Relaxed structures from a DFT study of one Li atom on free-standing pristine monolayer h-BN, at 2% biaxial tension

They can include metastable forms and reference structures, such as a clean host or a free molecule. Learned potentials proposed many of the starting structures, and made any amorphous part.

A slab (B36LiN36, net moment 1 μB), relaxed in r2SCAN+rVV10:
73
Lattice="15.2964 0 0 -7.6482 13.247 0 0 0 14" pbc="T T F"
N 1.292 0.727 5.743
N 3.841 0.727 5.743
N 6.39 0.726 5.744
N 8.939 0.727 5.743
N 11.488 0.727 5.742
B 2.57 1.464 5.744
B 5.116 1.463 5.745
B 7.663 1.463 5.745
B 10.209 1.464 5.743
N 0.017 2.934 5.743
N 2.566 2.934 5.743
N 5.115 2.934 5.744
N 7.664 2.934 5.744
N 10.213 2.934 5.742
N 12.762 2.934 5.743
B -1.259 3.673 5.746
B 1.295 3.672 5.744
B 3.842 3.671 5.745
B 6.39 3.67 5.745
B 8.937 3.671 5.745
B 11.484 3.672 5.744
N -1.259 5.141 5.743
N 1.291 5.142 5.743
N 3.841 5.142 5.744
N 6.39 5.142 5.744
N 8.939 5.142 5.744
N 11.488 5.142 5.743
B -2.534 5.878 5.745
B 0.017 5.878 5.745
B 2.567 5.878 5.745
B 5.115 5.877 5.745
B 7.664 5.877 5.745
B 10.213 5.878 5.745
N -2.533 7.349 5.744
N 0.016 7.349 5.744
N 2.566 7.349 5.744
N 5.115 7.349 5.744
N 7.664 7.349 5.744
N 10.213 7.349 5.744
B -3.808 8.085 5.745
B -1.259 8.085 5.746
B 1.291 8.085 5.745
B 3.84 8.084 5.745
B 6.39 8.084 5.745
B 8.939 8.084 5.745
N -3.808 9.557 5.745
N -1.259 9.557 5.745
N 1.291 9.557 5.744
N 3.84 9.557 5.743
N 6.39 9.556 5.743
N 8.939 9.557 5.743
B -5.083 10.293 5.745
B -2.533 10.293 5.746
B 0.016 10.293 5.746
B 2.565 10.293 5.745
B 5.114 10.289 5.744
B 7.665 10.289 5.744
N -5.083 11.766 5.743
N -2.534 11.766 5.745
N 0.016 11.766 5.744
N 2.566 11.766 5.743
N 5.115 11.764 5.743
N 7.664 11.764 5.743
B -6.355 12.5 5.746
B -3.807 12.502 5.745
B -1.259 12.501 5.745
B 1.29 12.502 5.745
B 3.838 12.5 5.745
N 14.038 0.726 5.82
B 0.027 1.468 5.757
B 12.752 1.468 5.756
B 6.39 12.488 5.756
Li 14.039 0.725 8.258

A slab (B36LiN36, net moment 1 μB), relaxed in r2SCAN+rVV10:
73
Lattice="15.2964 0 0 -7.6482 13.247 0 0 0 14" pbc="T T F"
N 1.273 0.715 5.734
N 3.822 0.716 5.736
N 6.372 0.716 5.737
N 8.922 0.716 5.737
N 11.471 0.716 5.735
N 14.02 0.715 5.733
B -0.001 1.439 5.747
B 2.551 1.45 5.737
B 5.098 1.452 5.738
B 7.647 1.452 5.738
B 10.196 1.452 5.737
B 12.743 1.45 5.737
N 2.549 2.924 5.734
N 5.098 2.924 5.736
N 7.647 2.924 5.737
N 10.196 2.924 5.735
N 12.745 2.925 5.734
B -1.287 3.666 5.748
B 1.284 3.666 5.748
B 3.827 3.662 5.736
B 6.373 3.661 5.738
B 8.921 3.661 5.737
B 11.467 3.662 5.736
N -1.277 5.132 5.735
N 1.274 5.132 5.735
N 3.824 5.132 5.735
N 6.372 5.132 5.737
N 8.921 5.132 5.736
N 11.47 5.132 5.735
B -2.554 5.87 5.736
B -0.001 5.87 5.738
B 2.552 5.87 5.736
B 5.099 5.869 5.738
B 7.647 5.868 5.738
B 10.195 5.869 5.737
N -2.551 7.34 5.735
N -0.001 7.339 5.736
N 2.549 7.34 5.735
N 5.098 7.34 5.737
N 7.647 7.339 5.737
N 10.196 7.34 5.736
B -3.826 8.076 5.737
B -1.277 8.076 5.738
B 1.274 8.076 5.738
B 3.824 8.076 5.737
B 6.372 8.075 5.738
B 8.921 8.075 5.737
N -3.826 9.547 5.737
N -1.276 9.547 5.738
N 1.274 9.547 5.738
N 3.823 9.547 5.737
N 6.372 9.547 5.737
N 8.922 9.547 5.736
B -5.1 10.282 5.737
B -2.551 10.283 5.738
B -0.001 10.283 5.739
B 2.548 10.283 5.738
B 5.097 10.282 5.737
B 7.647 10.281 5.737
N -5.1 11.755 5.735
N -2.551 11.755 5.737
N -0.001 11.755 5.738
N 2.548 11.755 5.737
N 5.097 11.755 5.735
N 7.647 11.754 5.734
B -6.374 12.486 5.736
B -3.825 12.49 5.737
B -1.276 12.491 5.739
B 1.273 12.491 5.738
B 3.823 12.49 5.737
B 6.372 12.486 5.735
N -0.001 2.924 5.811
Li 0.001 2.916 8.267

A slab (B36LiN36, net moment 1 μB), relaxed in r2SCAN+rVV10:
73
Lattice="15.2964 0 0 -7.6482 13.247 0 0 0 14" pbc="T T F"
N 3.815 0.742 5.738
N 6.364 0.742 5.743
N 8.913 0.741 5.744
N 11.462 0.742 5.739
N 14.011 0.742 5.734
B -0.021 1.484 5.748
B 2.55 1.484 5.749
B 5.093 1.479 5.742
B 7.639 1.478 5.746
B 10.187 1.478 5.745
B 12.733 1.479 5.738
N -0.011 2.949 5.735
N 2.54 2.949 5.735
N 5.089 2.95 5.742
N 7.638 2.949 5.748
N 10.187 2.949 5.747
N 12.736 2.949 5.739
B -1.289 3.688 5.739
B 1.265 3.688 5.738
B 3.818 3.688 5.74
B 6.365 3.686 5.748
B 11.46 3.686 5.747
N -1.286 5.157 5.741
N 1.264 5.156 5.737
N 3.815 5.157 5.74
N 6.364 5.157 5.748
N 11.462 5.157 5.749
B -2.561 5.893 5.747
B -0.011 5.893 5.742
B 2.54 5.893 5.741
B 5.09 5.893 5.745
N -2.56 7.365 5.748
N -0.01 7.364 5.743
N 2.539 7.364 5.741
N 5.089 7.365 5.744
N 7.638 7.364 5.749
B -3.834 8.1 5.75
B -1.285 8.101 5.746
B 1.265 8.101 5.743
B 3.814 8.101 5.742
B 6.363 8.1 5.746
B 8.913 8.099 5.75
N -3.835 9.572 5.746
N -1.285 9.573 5.745
N 1.264 9.573 5.742
N 3.814 9.573 5.74
N 6.363 9.572 5.741
N 8.913 9.572 5.744
B -5.109 10.304 5.745
B -2.559 10.308 5.746
B -0.01 10.309 5.745
B 2.539 10.309 5.742
B 5.089 10.308 5.741
B 7.638 10.304 5.742
N -5.109 11.779 5.739
N -2.56 11.781 5.742
N -0.01 11.781 5.744
N 2.539 11.781 5.741
N 5.089 11.781 5.737
N 7.638 11.779 5.736
B -6.384 12.504 5.75
B -3.832 12.515 5.742
B -1.284 12.517 5.744
B 1.264 12.517 5.744
B 3.813 12.517 5.74
B 6.361 12.515 5.738
N 1.265 0.741 5.809
B 8.913 3.685 5.75
N 8.913 5.157 5.752
B 7.638 5.893 5.751
B 10.187 5.893 5.752
N 10.187 7.364 5.751
Li 1.277 0.733 8.266
